Relaxed structures from a DFT study of interstitial H near the interface of HfO2/SiO2 on Si(001)

They can include metastable forms and reference structures, such as a clean host or a free molecule. Learned potentials proposed many of the starting structures, and made any amorphous part.

A periodic cell (H5Hf33O130Si122, net moment 1 μB), relaxed in r2SCAN:
290
Lattice="10.8885 0 0 0 10.8885 0 1.0762 -0.3654 37.9438" pbc="T T T"
O 2.854 2.74 0.129
O 8.315 8.129 0.182
Si 9.463 9.281 0.244
Si 4.032 3.867 0.271
Si 1.592 1.744 0.405
Si 2.007 7.06 0.355
Si 4.105 9.398 0.398
Si 7.514 1.812 0.546
Si 7.203 6.982 0.478
Si 9.186 3.592 0.584
Si 0.247 8.161 1.519
Si 2.828 0.061 1.598
Si 5.676 2.791 1.631
Si 8.487 0.039 1.698
Si 3.022 5.474 1.708
Si 5.634 8.205 1.724
Si 0.101 2.776 1.842
Si 8.313 5.396 1.779
Si 4.274 1.39 2.958
Si 9.796 6.804 2.973
Si 1.53 9.541 2.982
Si 7.031 9.591 3.021
Si 6.931 4.108 3.137
Si 1.555 4.167 3.065
Si 4.339 6.819 3.11
Si 9.786 1.311 3.187
Si 8.42 8.188 4.327
Si 5.628 0.038 4.367
Si 2.929 2.748 4.365
Si 8.346 2.722 4.439
Si 0.206 5.502 4.439
Si 2.912 8.202 4.373
Si 0.258 -0.04 4.483
Si 5.64 5.465 4.506
Si 7.037 6.88 5.73
Si 1.595 1.395 5.78
Si 6.984 1.362 5.77
Si 4.255 4.086 5.795
Si 9.714 4.117 5.778
Si 1.577 6.852 5.772
Si 9.739 9.503 5.785
Si 4.269 9.571 5.751
Si 8.365 -0.003 7.107
Si 5.634 2.717 7.127
Si 11.088 2.75 7.131
Si 2.916 5.476 7.13
Si 5.656 8.208 7.104
Si 2.939 0.037 7.154
Si 0.222 8.168 7.151
Si 8.304 5.541 7.26
H 7.238 6.512 8.021
Si 9.731 1.349 8.473
Si 4.321 1.371 8.525
Si 6.992 4.02 8.527
Si 1.578 4.109 8.49
Si 4.32 6.803 8.478
Si 1.585 9.527 8.498
Si 7.04 9.531 8.492
Si 9.8 6.823 8.561
Si 11.069 -0.03 9.833
Si 2.967 2.778 9.84
Si 2.97 8.17 9.849
Si 5.707 0.011 9.863
Si 8.365 2.672 9.866
Si 5.658 5.424 9.865
Si 11.128 5.432 9.895
Si 8.39 8.174 9.882
Si 1.571 1.376 11.077
Si 9.691 4.079 11.197
Si 1.603 6.82 11.226
Si 7.003 6.805 11.219
Si 4.363 9.53 11.198
Si 7.031 1.341 11.299
Si 4.317 4.104 11.285
Si 9.71 9.54 11.279
Si 2.976 0.08 12.408
Si 11.068 2.652 12.438
Si 2.97 5.511 12.623
Si 8.348 5.455 12.582
Si 5.691 8.174 12.63
Si 11.119 8.172 12.584
Si 8.336 -0.044 12.715
Si 5.682 2.722 12.663
Si 1.533 4.035 13.723
Si 1.678 9.602 13.756
Si 4.288 1.305 13.941
Si 9.795 1.324 13.939
Si 9.744 6.81 13.939
Si 7.02 4.112 14.036
Si 4.265 6.916 14.056
Si 7.008 9.471 14.165
Si 2.631 2.511 15.076
Si 10.944 5.178 15.087
Si 0.566 0.179 15.175
Si 8.736 2.965 15.2
Si 3.286 8.768 15.234
Si 5.858 5.759 15.319
Si 5.102 10.394 15.253
Si 8.248 7.838 15.469
O 1.577 1.383 15.626
O 9.847 4.083 15.696
O 7.073 6.75 15.78
H 0.849 5.806 16.166
O 3.059 3.333 16.413
O 8.182 2.184 16.527
O 11.203 10.241 16.575
H 5.38 -0.061 16.653
O 5.108 5.41 16.725
O 2.495 8.645 16.7
O 8.917 8.101 16.956
Si 1.288 9.357 17.548
O 6.475 3.556 17.892
Si 7.857 2.721 18.018
Si 2.59 3.384 17.961
O 10.029 5.914 17.991
O 1.066 3.977 18.084
Si 5.31 4.652 18.128
Si 9.789 7.505 18.2
O 11.229 8.242 18.239
O 9.222 3.474 18.515
O 2.682 1.898 18.569
O 3.824 4.214 18.644
Si 10.5 4.498 18.651
O 1.967 10.26 18.706
O 7.439 1.511 18.979
O 5.944 5.579 19.297
Si 2.07 0.766 19.529
O 9.003 7.744 19.63
O 0.569 1.289 19.892
O 6.666 10.078 19.988
O 10.725 4.756 20.222
Si 7.532 0.552 20.261
O 9.129 0.267 20.438
Si 6.384 5.196 20.811
O 2.934 0.593 20.879
Si 10.39 1.044 21.056
O 7.828 4.54 21.085
Si 9.196 7.999 21.225
Hf 5.996 8.809 21.318
O 5.281 4.163 21.441
O 6.379 6.669 21.512
O 10.365 8.964 21.585
O 7.08 1.216 21.655
O 3.251 5.766 21.665
Hf 9.717 4.475 21.829
O 10.029 2.427 21.9
O 4.143 8.241 21.882
O 9.322 6.59 22.081
O 7.856 8.579 22.055
O 2.847 3.152 22.172
Si 3.886 4.374 22.195
O 1.545 7.704 22.153
O 11.043 0.29 22.337
Si 3.01 7.194 22.371
O 5.388 10.288 22.58
Hf 3.146 1.044 22.792
O 11.289 4.824 23.147
Hf 0.689 9.243 23.124
Hf 7.58 6.646 23.333
O 2.58 9.964 23.29
Hf 6.575 0.858 23.541
O 4.901 1.969 23.585
O 1.587 1.822 23.737
O 6.467 5.019 23.82
O 3.836 4.61 23.853
Hf 10.431 1.549 23.957
O 8.405 1.993 24.009
O 8.857 4.875 23.951
O 3.343 7.217 24.046
O 5.877 7.627 24.038
Hf 4.434 9.203 24.127
Hf 1.842 3.837 24.175
Hf 10.426 6.042 24.734
O 11.458 7.838 24.66
O 10.629 10.611 24.733
O 8.726 7.463 24.788
O 6.215 10.156 24.895
Hf 7.5 3.617 25.012
Hf 5.036 5.934 24.984
O 3.712 0.347 25.057
O 10.994 3.083 25.259
O 6.577 1.681 25.549
O 1.375 5.489 25.468
Hf 4.538 2.21 25.722
O 2.712 3.02 25.901
O 5.584 4.022 25.93
Hf 2.152 7.326 26.009
O 3.711 8.782 26.03
O 6.694 6.282 26.323
O 3.755 6.033 26.507
O 8.597 9.779 26.522
O 9.784 6.003 26.608
Hf 6.814 -0.236 26.759
O 1.45 0.784 26.847
Hf 8.293 7.596 26.782
Hf 10.516 10.429 26.788
O 7.991 3.767 26.905
O 1.275 9.129 26.866
Hf 3.015 10.483 26.902
O 9.918 1.461 27.032
Hf 0.933 2.723 27.157
O 4.685 0.899 27.352
O 6.489 8.825 27.556
Hf 6.504 4.924 27.89
O 9.968 7.954 28.018
O 1.939 6.912 28.069
O 7.26 1.141 28.193
O 10.384 3.922 28.201
O 2.234 3.8 28.318
Hf 8.87 2.504 28.376
O 4.898 3.676 28.452
Hf 3.373 5.479 28.491
O 8.017 6.181 28.547
Hf 9.95 5.863 28.748
O 5.218 6.397 28.846
O 2.766 9.729 28.864
O 10.613 10.342 28.872
Hf 0.829 8.521 28.974
Hf 5.59 1.888 29.203
O 0.918 1.875 29.345
O 7.292 3.479 29.402
Hf 5.757 8.337 29.386
O 5.402 10.495 29.659
O 3.72 1.516 29.895
O 11.063 6.946 30.11
Hf 2.349 2.979 30.199
O 9.272 1.89 30.271
O 2.899 5.122 30.378
O 7.373 8.212 30.365
Hf 3.597 10.372 30.518
Hf 10.892 0.499 30.582
O 9.53 4.676 30.736
O 4.396 8.48 30.886
O 0.917 9.371 30.881
O 5.843 2.511 31.235
Hf 7.92 3.254 31.391
O 1.935 0.868 31.603
O 1.047 3.698 31.65
Si 7.703 8.412 31.934
Si 10.569 4.514 31.954
O 3.494 3.389 32.068
O 7.064 4.937 32.071
Hf 11.157 7.877 32.133
O 9.165 7.852 32.196
O 9.873 0.1 32.272
O 2.387 7.221 32.253
O 7.453 9.96 32.305
Si 4.823 2.606 32.51
Hf 2.506 5.194 32.456
O 7.8 1.716 32.623
O 11.227 5.824 32.618
O 3.2 9.846 32.695
O 6.493 7.599 32.753
Si 8.399 0.255 32.915
O 4.25 1.124 32.882
O 4.716 5.952 32.94
Si 2.736 0.483 32.99
Hf 4.047 7.961 32.953
O 9.749 3.602 33.058
Si 6.366 5.946 33.088
O 5.433 3.322 33.842
O 11.188 8.729 33.923
O 1.914 0.784 34.312
O 2.426 5.208 34.417
O 8.25 0.074 34.539
O 7.176 5.843 34.501
Si 9.971 3.447 34.719
O 3.404 7.628 34.81
O 11.496 2.891 35.06
O 8.775 2.521 35.248
O 9.248 7.475 35.233
O 3.475 2.547 35.322
O 9.629 4.922 35.273
Si 1.944 1.965 35.435
Si 5.102 2.806 35.37
Si 2.431 6.464 35.434
Si 10.744 8.148 35.353
Si 7.801 1.25 35.55
O 6.187 1.578 35.519
Si 8.476 6.068 35.464
O 11.812 6.992 35.726
O 5.427 3.817 36.61
O 10.795 9.236 36.591
O 1.851 1.279 36.902
O 2.862 5.896 36.897
O 8.153 0.788 37.048
O 7.857 6.003 36.965
H 5.83 9.608 37.133
H 10.758 3.652 37.203
O 4.103 7.895 37.862

A periodic cell (H5Hf33O130Si122, net moment 1 μB), relaxed in r2SCAN:
290
Lattice="10.8885 0 0 0 10.8885 0 1.0762 -0.3654 37.9438" pbc="T T T"
O 2.862 2.741 0.125
O 8.324 8.119 0.178
Si 9.469 9.274 0.244
Si 4.044 3.864 0.269
Si 1.601 1.744 0.402
Si 2.012 7.056 0.359
Si 4.111 9.396 0.401
Si 7.206 6.978 0.477
Si 7.521 1.805 0.551
Si 9.193 3.586 0.588
Si 0.25 8.156 1.524
Si 2.835 0.063 1.597
Si 5.685 2.79 1.636
Si 8.495 0.027 1.698
Si 3.04 5.472 1.703
Si 5.64 8.203 1.725
Si 0.112 2.774 1.84
Si 8.314 5.392 1.777
Si 4.281 1.39 2.96
Si 9.79 6.801 2.976
Si 1.538 9.541 2.981
Si 7.043 9.579 3.028
Si 6.937 4.11 3.145
Si 1.575 4.166 3.056
Si 4.351 6.813 3.114
Si 9.794 1.302 3.179
Si 5.639 0.035 4.361
Si 8.358 2.71 4.427
Si 2.943 2.751 4.369
Si 0.219 5.497 4.416
Si 2.917 8.199 4.369
Si 8.414 8.174 4.353
Si 0.268 -0.043 4.481
Si 5.654 5.475 4.52
Si 4.29 9.557 5.744
Si 1.619 1.381 5.779
Si 6.986 1.366 5.766
Si 4.263 4.097 5.802
Si 9.749 4.095 5.758
Si 7.07 6.842 5.791
Si 1.561 6.859 5.759
Si 9.741 9.508 5.783
Si 8.371 0.006 7.101
Si 0.229 2.737 7.127
Si 5.654 2.736 7.131
Si 2.906 5.498 7.118
Si 8.415 5.456 7.147
Si 5.682 8.218 7.114
Si 2.964 0.029 7.154
Si 0.209 8.169 7.152
Si 4.327 1.392 8.524
Si 9.735 1.358 8.468
Si 1.576 4.127 8.492
Si 7.054 4.06 8.479
Si 9.754 6.813 8.53
Si 4.28 6.869 8.457
Si 1.577 9.536 8.489
Si 7.039 9.559 8.499
H 4.519 4.649 8.767
Si 11.057 -0.031 9.826
Si 2.96 2.785 9.849
Si 5.59 5.355 9.796
Si 5.699 0.029 9.867
Si 8.375 2.695 9.852
Si 11.102 5.446 9.882
Si 2.948 8.198 9.863
Si 8.36 8.168 9.869
Si 1.559 1.374 11.073
Si 9.692 4.084 11.198
Si 1.591 6.818 11.219
Si 6.966 6.806 11.207
Si 4.357 9.545 11.202
Si 7.034 1.359 11.289
Si 4.312 4.074 11.327
Si 9.702 9.526 11.265
Si 2.965 0.085 12.411
Si 11.063 2.652 12.438
Si 8.324 5.45 12.566
Si 2.963 5.514 12.621
Si 5.673 8.176 12.629
Si 11.109 8.168 12.582
Si 8.331 -0.044 12.697
Si 5.687 2.711 12.689
Si 1.529 4.035 13.721
Si 1.668 9.602 13.756
Si 9.786 1.319 13.934
Si 9.723 6.805 13.927
Si 4.28 1.298 13.952
Si 7.017 4.117 14.045
Si 4.252 6.916 14.057
Si 7.001 9.475 14.156
Si 2.624 2.513 15.079
Si 10.933 5.178 15.077
Si 0.558 0.181 15.175
Si 8.733 2.962 15.2
Si 3.275 8.766 15.235
Si 5.848 5.764 15.321
Si 5.094 10.385 15.256
Si 8.24 7.841 15.463
O 1.567 1.387 15.624
O 9.85 4.075 15.695
O 7.057 6.763 15.778
H 0.833 5.82 16.153
O 3.053 3.335 16.414
O 8.178 2.182 16.526
O 11.196 10.243 16.575
H 5.377 -0.074 16.656
O 5.1 5.413 16.727
O 2.485 8.644 16.701
O 8.914 8.1 16.949
Si 1.28 9.358 17.549
O 6.469 3.556 17.886
Si 7.852 2.722 18.017
Si 2.585 3.386 17.963
O 10.023 5.915 17.988
O 1.061 3.98 18.082
Si 5.306 4.653 18.129
Si 9.781 7.506 18.197
O 11.22 8.245 18.239
O 9.216 3.476 18.512
O 2.676 1.9 18.569
O 3.82 4.215 18.646
Si 10.494 4.5 18.649
O 1.962 10.262 18.705
O 7.432 1.513 18.979
O 5.943 5.577 19.297
Si 2.066 0.766 19.53
O 8.995 7.745 19.627
O 0.565 1.289 19.893
O 6.662 10.079 19.987
O 10.72 4.757 20.219
Si 7.528 0.553 20.261
O 9.125 0.268 20.435
Si 6.383 5.195 20.811
O 2.931 0.592 20.878
Si 10.386 1.044 21.056
O 7.827 4.539 21.084
Si 9.194 8 21.221
Hf 5.994 8.81 21.318
O 5.281 4.162 21.441
O 6.379 6.67 21.511
O 10.366 8.961 21.579
O 7.077 1.216 21.655
O 3.25 5.766 21.664
Hf 9.715 4.475 21.829
O 10.027 2.428 21.899
O 4.141 8.241 21.88
O 9.319 6.59 22.078
O 7.856 8.58 22.054
O 2.846 3.151 22.171
Si 3.885 4.374 22.195
O 1.544 7.703 22.152
O 11.036 0.289 22.337
Si 3.009 7.193 22.37
O 5.385 10.289 22.579
Hf 3.146 1.043 22.792
O 11.289 4.823 23.146
Hf 0.687 9.242 23.122
Hf 7.58 6.647 23.332
O 2.578 9.964 23.289
Hf 6.574 0.858 23.541
O 4.9 1.969 23.586
O 1.585 1.82 23.735
O 6.467 5.019 23.819
O 3.836 4.61 23.852
O 8.856 4.875 23.95
Hf 10.43 1.548 23.958
O 8.404 1.992 24.008
O 3.342 7.217 24.046
O 5.876 7.627 24.037
Hf 4.432 9.203 24.127
Hf 1.841 3.836 24.174
Hf 10.426 6.041 24.734
O 11.457 7.837 24.659
O 10.629 10.609 24.733
O 8.726 7.462 24.787
O 6.216 10.155 24.894
Hf 7.499 3.617 25.012
Hf 5.036 5.934 24.983
O 3.712 0.345 25.055
O 10.995 3.082 25.258
O 6.577 1.68 25.549
O 1.376 5.489 25.467
Hf 4.538 2.209 25.722
O 2.712 3.018 25.899
O 5.584 4.021 25.929
Hf 2.152 7.325 26.008
O 3.711 8.781 26.03
O 6.695 6.281 26.322
O 3.756 6.032 26.506
O 8.598 9.778 26.522
O 9.785 6.003 26.608
Hf 6.814 -0.237 26.759
O 1.45 0.783 26.847
Hf 8.294 7.595 26.783
Hf 10.517 10.428 26.788
O 7.992 3.766 26.904
O 1.276 9.127 26.866
Hf 3.015 10.482 26.902
O 9.919 1.46 27.031
Hf 0.934 2.722 27.157
O 4.686 0.897 27.351
O 6.489 8.823 27.556
Hf 6.505 4.923 27.89
O 9.969 7.952 28.018
O 1.94 6.911 28.068
O 7.261 1.14 28.191
O 10.385 3.921 28.201
O 2.236 3.799 28.317
Hf 8.871 2.503 28.375
O 4.9 3.675 28.451
Hf 3.374 5.479 28.491
O 8.018 6.18 28.547
Hf 9.95 5.862 28.749
O 5.219 6.396 28.846
O 2.767 9.728 28.863
O 10.615 10.341 28.871
Hf 0.83 8.52 28.974
Hf 5.592 1.886 29.203
O 0.92 1.875 29.344
O 7.294 3.478 29.401
Hf 5.759 8.336 29.387
O 5.403 10.493 29.658
O 3.722 1.515 29.894
O 11.065 6.944 30.11
Hf 2.351 2.978 30.198
O 9.273 1.889 30.27
O 2.9 5.12 30.378
O 7.375 8.212 30.365
Hf 3.599 10.371 30.518
Hf 10.894 0.498 30.582
O 9.533 4.673 30.736
O 4.398 8.479 30.885
O 0.918 9.369 30.881
O 5.846 2.508 31.234
Hf 7.923 3.252 31.391
O 1.938 0.866 31.601
O 1.05 3.696 31.651
Si 7.706 8.412 31.934
Si 10.572 4.512 31.955
O 3.498 3.388 32.067
O 7.066 4.935 32.068
Hf 11.16 7.875 32.134
O 9.167 7.85 32.195
O 9.876 0.099 32.272
O 2.39 7.219 32.253
O 7.456 9.959 32.307
Si 4.826 2.604 32.508
Hf 2.509 5.192 32.457
O 7.803 1.714 32.624
O 11.23 5.822 32.619
O 3.202 9.844 32.694
O 6.496 7.597 32.752
Si 8.403 0.253 32.917
O 4.253 1.121 32.879
O 4.718 5.95 32.939
Si 2.739 0.482 32.989
Hf 4.05 7.96 32.953
O 9.752 3.6 33.059
Si 6.369 5.944 33.086
O 5.438 3.319 33.84
O 11.191 8.727 33.923
O 1.918 0.784 34.311
O 2.431 5.207 34.418
O 8.257 0.072 34.541
O 7.18 5.84 34.498
Si 9.975 3.446 34.72
O 3.408 7.626 34.81
O 11.501 2.891 35.059
O 8.78 2.518 35.249
O 9.251 7.473 35.231
O 3.481 2.546 35.32
O 9.632 4.921 35.274
Si 1.949 1.965 35.434
Si 5.108 2.803 35.368
Si 2.435 6.462 35.436
Si 10.748 8.145 35.353
O 6.192 1.574 35.517
Si 8.479 6.067 35.463
Si 7.806 1.248 35.552
O 11.816 6.988 35.724
O 5.438 3.814 36.607
O 10.801 9.232 36.591
O 1.859 1.278 36.9
O 2.866 5.896 36.899
O 7.857 6.002 36.963
O 8.156 0.788 37.052
H 5.837 9.602 37.134
H 10.757 3.643 37.203
O 4.104 7.896 37.867

A periodic cell (H5Hf33O130Si122, charge +1), relaxed in r2SCAN:
290
Lattice="10.8885 0 0 0 10.8885 0 1.0762 -0.3654 37.9438" pbc="T T T"
O 2.855 2.726 0.149
O 8.321 8.112 0.2
Si 9.465 9.267 0.233
Si 4.037 3.85 0.259
Si 2.005 7.035 0.338
Si 1.588 1.73 0.388
Si 4.106 9.378 0.375
Si 7.515 1.795 0.534
Si 7.197 6.971 0.464
Si 9.182 3.578 0.572
Si 0.248 8.142 1.51
Si 2.824 0.037 1.567
Si 5.68 2.778 1.625
Si 8.49 0.021 1.688
Si 3.031 5.458 1.692
Si 5.637 8.202 1.716
Si 0.096 2.76 1.827
Si 8.297 5.378 1.764
Si 4.279 1.35 2.922
Si 1.561 4.152 3.034
Si 9.773 6.793 2.952
Si 1.533 9.527 2.968
Si 7.041 9.575 3.023
Si 6.926 4.101 3.138
Si 4.345 6.804 3.093
Si 9.782 1.294 3.173
Si 2.918 2.694 4.308
Si 8.409 8.165 4.344
Si 5.636 0.028 4.361
Si 8.347 2.705 4.421
Si 0.189 5.475 4.39
Si 2.928 8.192 4.356
Si 5.643 5.478 4.509
Si 0.258 10.829 4.466
Si 4.266 4.015 5.714
Si 1.517 6.876 5.713
Si 4.285 9.554 5.747
Si 1.608 1.361 5.764
Si 6.982 1.367 5.77
Si 9.728 4.089 5.758
Si 7.071 6.831 5.788
Si 9.739 9.498 5.778
Si 2.678 5.245 6.896
Si 2.959 0.027 7.149
Si 8.381 0.013 7.098
Si 5.638 2.732 7.136
Si 11.087 2.706 7.108
Si 5.733 8.259 7.106
Si 8.404 5.455 7.155
Si 0.204 8.166 7.164
H 3.732 6.081 7.745
Si 4.323 1.381 8.522
Si 9.72 1.361 8.483
Si 1.517 4.066 8.523
Si 7.01 4.092 8.488
Si 9.748 6.814 8.537
Si 1.577 9.542 8.488
Si 7.071 9.585 8.521
Si 4.538 7.044 8.715
Si 11.071 -0.012 9.838
Si 2.979 2.787 9.846
Si 5.71 0.045 9.878
Si 8.354 2.718 9.856
Si 5.724 5.438 9.935
Si 11.097 5.458 9.894
Si 2.933 8.239 9.915
Si 8.393 8.191 9.892
Si 1.577 1.391 11.087
Si 9.691 4.093 11.21
Si 1.595 6.817 11.24
Si 4.38 9.574 11.238
Si 7.04 1.374 11.303
Si 4.323 4.117 11.299
Si 7.043 6.842 11.279
Si 9.726 9.549 11.286
Si 2.982 0.115 12.436
Si 11.07 2.664 12.444
Si 2.977 5.526 12.633
Si 8.376 5.469 12.622
Si 11.126 8.183 12.6
Si 8.342 -0.027 12.713
Si 5.694 2.741 12.681
Si 5.697 8.199 12.662
Si 1.537 4.047 13.726
Si 1.687 9.618 13.763
Si 9.799 1.334 13.944
Si 4.298 1.331 13.968
Si 9.764 6.829 13.974
Si 7.027 4.131 14.059
Si 4.267 6.934 14.071
Si 7.018 9.499 14.185
Si 2.631 2.531 15.093
Si 10.963 5.188 15.111
Si 0.567 0.188 15.185
Si 8.742 2.97 15.217
Si 3.29 8.786 15.25
Si 5.857 5.776 15.338
Si 5.109 10.415 15.275
Si 8.256 7.86 15.49
O 1.579 1.394 15.618
O 9.861 4.088 15.69
O 7.072 6.777 15.77
H 0.882 5.8 16.186
O 3.045 3.361 16.419
O 8.191 2.182 16.532
O 11.203 10.245 16.573
H 5.387 -0.039 16.672
O 5.102 5.434 16.734
O 2.491 8.654 16.701
O 8.918 8.119 16.968
Si 1.287 9.366 17.561
O 6.472 3.567 17.853
Si 7.851 2.73 18.026
Si 2.584 3.399 17.977
O 10.029 5.923 17.978
O 1.06 3.99 18.088
Si 5.312 4.66 18.136
Si 9.788 7.511 18.215
O 11.229 8.248 18.24
O 9.215 3.489 18.506
O 2.679 1.907 18.563
O 3.826 4.224 18.647
Si 10.493 4.512 18.662
O 1.972 10.275 18.701
O 7.417 1.53 18.985
O 5.959 5.577 19.296
Si 2.073 0.778 19.537
O 8.999 7.745 19.634
O 0.57 1.297 19.89
O 6.663 10.084 19.982
O 10.716 4.777 20.225
Si 7.528 0.557 20.262
O 9.13 0.281 20.414
Si 6.388 5.201 20.819
O 2.941 0.6 20.877
Si 10.386 1.051 21.052
O 7.83 4.539 21.081
Si 9.194 8.006 21.232
Hf 5.994 8.819 21.323
O 5.28 4.169 21.437
O 6.384 6.678 21.509
O 10.369 8.969 21.57
O 7.085 1.215 21.658
O 3.249 5.769 21.659
Hf 9.713 4.48 21.841
O 10.027 2.435 21.892
O 4.141 8.243 21.869
O 9.318 6.597 22.083
O 1.544 7.708 22.145
O 7.857 8.591 22.058
O 2.849 3.154 22.167
Si 3.885 4.378 22.194
O 11.032 0.294 22.333
Si 3.009 7.198 22.365
O 5.38 10.297 22.58
Hf 3.15 1.048 22.797
O 11.291 4.83 23.145
Hf 0.688 9.245 23.119
Hf 7.579 6.656 23.339
O 2.578 9.968 23.284
Hf 6.575 0.861 23.546
O 4.902 1.976 23.588
O 1.584 1.825 23.731
O 3.835 4.616 23.85
O 6.467 5.025 23.816
O 8.857 4.878 23.947
Hf 10.429 1.551 23.957
O 8.404 1.998 24.006
O 3.342 7.223 24.04
O 5.874 7.634 24.034
Hf 4.429 9.209 24.128
Hf 1.842 3.84 24.174
Hf 10.426 6.045 24.735
O 11.458 7.839 24.654
O 10.629 10.612 24.729
O 8.728 7.467 24.79
O 6.213 10.158 24.893
Hf 7.498 3.62 25.01
Hf 5.034 5.939 24.98
O 3.71 0.35 25.052
O 10.993 3.086 25.255
O 1.375 5.491 25.467
O 6.578 1.683 25.551
Hf 4.538 2.214 25.725
O 2.711 3.021 25.897
O 5.583 4.025 25.925
Hf 2.15 7.328 26.005
O 3.709 8.784 26.028
O 6.694 6.282 26.319
O 3.754 6.035 26.504
O 8.596 9.778 26.521
O 9.782 6.001 26.608
Hf 6.812 -0.239 26.759
O 1.447 0.786 26.845
Hf 8.291 7.596 26.784
Hf 10.514 10.431 26.783
O 7.989 3.766 26.904
O 1.272 9.129 26.863
Hf 3.012 10.485 26.9
O 9.915 1.463 27.026
Hf 0.928 2.725 27.151
O 4.682 0.897 27.351
O 6.49 8.82 27.555
Hf 6.5 4.923 27.886
O 9.965 7.95 28.019
O 1.934 6.91 28.066
O 7.258 1.137 28.192
O 10.381 3.919 28.202
O 2.231 3.796 28.315
Hf 8.867 2.502 28.372
O 4.895 3.67 28.443
Hf 3.368 5.478 28.484
O 8.014 6.178 28.546
Hf 9.946 5.861 28.745
O 5.213 6.393 28.844
O 2.762 9.725 28.859
O 10.61 10.341 28.868
Hf 0.826 8.519 28.968
Hf 5.587 1.884 29.196
O 0.914 1.873 29.345
O 7.287 3.474 29.399
Hf 5.756 8.332 29.383
O 5.396 10.485 29.653
O 3.719 1.511 29.896
O 11.059 6.944 30.112
Hf 2.346 2.974 30.193
O 9.265 1.886 30.27
O 2.895 5.119 30.374
O 7.371 8.208 30.364
Hf 3.593 10.365 30.511
Hf 10.887 0.496 30.576
O 9.524 4.668 30.739
O 4.393 8.474 30.887
O 0.916 9.368 30.878
O 5.843 2.5 31.234
Hf 7.917 3.247 31.384
O 1.933 0.863 31.601
O 1.045 3.695 31.649
Si 7.699 8.411 31.932
Si 10.567 4.509 31.953
O 3.493 3.386 32.065
O 7.061 4.93 32.069
Hf 11.151 7.871 32.12
O 9.159 7.852 32.203
O 9.871 0.094 32.271
O 2.382 7.218 32.253
O 7.446 9.959 32.305
Hf 2.503 5.19 32.443
Si 4.82 2.601 32.502
O 7.801 1.716 32.634
O 11.223 5.821 32.618
O 3.2 9.842 32.698
O 6.489 7.595 32.752
Si 8.398 0.251 32.91
O 4.246 1.124 32.892
O 4.711 5.947 32.938
Hf 4.044 7.958 32.944
Si 2.734 0.479 32.985
O 9.753 3.597 33.063
Si 6.361 5.942 33.079
O 5.43 3.318 33.839
O 11.193 8.718 33.922
O 1.911 0.782 34.309
O 2.418 5.194 34.412
O 8.254 0.065 34.538
O 7.172 5.838 34.497
Si 9.969 3.442 34.716
O 3.403 7.616 34.814
O 11.493 2.889 35.072
O 9.247 7.469 35.241
O 3.475 2.541 35.337
O 8.78 2.513 35.263
O 9.623 4.913 35.284
Si 10.747 8.136 35.344
Si 1.942 1.962 35.425
Si 5.102 2.796 35.358
Si 2.427 6.45 35.421
Si 7.8 1.242 35.54
O 6.187 1.571 35.521
Si 8.471 6.062 35.452
O 11.813 6.984 35.74
O 5.429 3.803 36.609
O 10.793 9.226 36.59
O 1.847 1.272 36.897
O 2.856 5.871 36.89
O 8.141 0.774 37.047
O 7.846 6.001 36.958
H 5.837 9.583 37.113
H 10.76 3.653 37.2
O 4.108 7.867 37.861
